Relaxed structures: Fm-3m Ar(100) on 4H SiC(11-20)

4 cells of Ar(100) on 1 of SiC(11-20), with [001] along [1-100]; the film is strained by +2.9% and −2.8% in the plane and +0.5% along its normal. The learned potential PET-MAD placed the film on the substrate, for up to three pairs of terminations. DFT then relaxed up to 6 Å on each side of the interface, with the rest of the substrate held and the rest of the film rigid, and the same atoms of each slab alone.

The interface (Ar28C48Si48), relaxed in r2SCAN+rVV10:
124
Lattice="5.3243 0 0 0 10.0628 0 0 0 50.4" pbc="T T F"
C 2.645 1.851 7.137
C 2.679 6.88 7.141
C 0.902 4.351 7.219
C 4.418 9.383 7.22
Si 2.85 0.123 7.379
Si 1.081 2.62 7.406
Si 2.468 5.153 7.382
Si 4.242 7.652 7.408
Si 3.545 2.509 8.628
Si 1.777 7.544 8.629
C 5.302 1.866 8.675
C 3.55 4.388 8.673
Si 5.302 5.022 8.654
C 0.02 6.898 8.675
C 1.769 9.423 8.672
Si 0.018 10.053 8.656
C 2.665 1.886 10.213
Si 0.885 2.518 10.243
C 0.871 4.41 10.225
Si 2.649 5.029 10.239
C 2.658 6.919 10.212
Si 4.438 7.549 10.244
C 4.45 9.441 10.228
Si 2.672 10.06 10.24
C 5.322 1.882 11.764
Si 3.547 2.513 11.757
C 3.547 4.406 11.761
Si 5.322 5.027 11.763
C 0.002 6.913 11.764
Si 1.776 7.545 11.757
C 1.777 9.437 11.761
Si 0.002 10.059 11.764
C 2.662 1.884 13.298
Si 0.887 2.515 13.298
C 0.887 4.407 13.298
Si 2.662 5.03 13.298
C 2.662 6.916 13.298
Si 4.437 7.546 13.298
C 4.437 9.438 13.298
Si 2.662 10.062 13.298
C 0 1.884 14.835
Si 3.549 2.515 14.835
C 3.549 4.407 14.835
Si 0 5.03 14.835
C 0 6.916 14.835
Si 1.775 7.546 14.835
C 1.775 9.438 14.835
Si 0 10.062 14.835
C 2.662 1.884 16.372
Si 0.887 2.515 16.372
C 0.887 4.407 16.372
Si 2.662 5.03 16.372
C 2.662 6.916 16.372
Si 4.437 7.546 16.372
C 4.437 9.438 16.372
Si 2.662 10.062 16.372
C 0 1.884 17.909
Si 3.549 2.515 17.909
C 3.549 4.407 17.909
Si 0 5.03 17.909
C 0 6.916 17.909
Si 1.775 7.546 17.909
C 1.775 9.438 17.909
Si 0 10.062 17.909
C 2.659 1.882 19.446
Si 2.661 5.027 19.446
C 2.665 6.913 19.446
Si 2.663 10.059 19.446
Si 0.883 2.512 19.456
C 0.886 4.405 19.451
Si 4.441 7.543 19.456
C 4.438 9.437 19.451
Si 0.013 0.002 20.979
C 0.006 1.889 21
Si 3.549 2.516 20.975
C 3.535 4.408 20.98
Si 5.311 5.033 20.979
C 5.318 6.921 20.999
Si 1.775 7.547 20.975
C 1.789 9.439 20.98
C 2.642 1.86 22.536
C 2.682 6.891 22.536
Si 0.88 2.504 22.599
C 0.894 4.387 22.551
Si 2.652 5.013 22.559
Si 4.444 7.535 22.599
C 4.43 9.418 22.551
Si 2.672 10.044 22.559
Si 3.738 2.606 23.816
Si 1.586 7.637 23.816
Si 0.175 0.11 23.86
Si 5.15 5.141 23.86
C 3.574 4.338 24
C 1.75 9.37 24
C 5.319 1.849 24.098
C 0.005 6.881 24.098
Ar 2.62 1.705 26.943
Ar 2.677 6.721 26.937
Ar 5.186 9.279 27.136
Ar 0.1 4.242 27.153
Ar 5.305 1.732 29.722
Ar 2.676 4.246 29.696
Ar 5.312 6.768 29.719
Ar 2.614 9.278 29.691
Ar 2.648 1.734 32.326
Ar 5.31 4.25 32.326
Ar 2.648 6.766 32.326
Ar 5.31 9.281 32.326
Ar 5.31 1.734 34.927
Ar 2.648 4.25 34.927
Ar 5.31 6.766 34.927
Ar 2.648 9.281 34.927
Ar 2.648 1.734 37.529
Ar 5.31 4.25 37.529
Ar 2.648 6.766 37.529
Ar 5.31 9.281 37.529
Ar 5.302 1.728 40.334
Ar 2.64 4.243 40.334
Ar 5.302 6.759 40.334
Ar 2.64 9.275 40.334
Ar 2.633 1.722 43.084
Ar 5.295 4.238 43.084
Ar 2.633 6.753 43.084
Ar 5.295 9.269 43.084

The strained slab of Fm-3m Ar(100) alone (Ar28), relaxed in r2SCAN+rVV10:
28
Lattice="5.3243 0 0 0 10.0628 0 0 0 30.24" pbc="T T F"
Ar 2.664 1.75 7.008
Ar 0.006 4.259 7.003
Ar 2.661 6.774 7.005
Ar 0.012 9.292 7.009
Ar 0.006 1.755 9.754
Ar 2.666 4.269 9.762
Ar 0.003 6.771 9.758
Ar 2.674 9.301 9.752
Ar 2.687 1.762 12.479
Ar 0.024 4.278 12.479
Ar 2.687 6.794 12.479
Ar 0.024 9.309 12.479
Ar 0.024 1.762 15.081
Ar 2.687 4.278 15.081
Ar 0.024 6.794 15.081
Ar 2.687 9.309 15.081
Ar 2.687 1.762 17.682
Ar 0.024 4.278 17.682
Ar 2.687 6.794 17.682
Ar 0.024 9.309 17.682
Ar 0.017 1.755 20.487
Ar 2.679 4.271 20.487
Ar 0.017 6.787 20.487
Ar 2.679 9.303 20.487
Ar 2.671 1.75 23.237
Ar 0.009 4.266 23.237
Ar 2.671 6.781 23.237
Ar 0.009 9.297 23.237
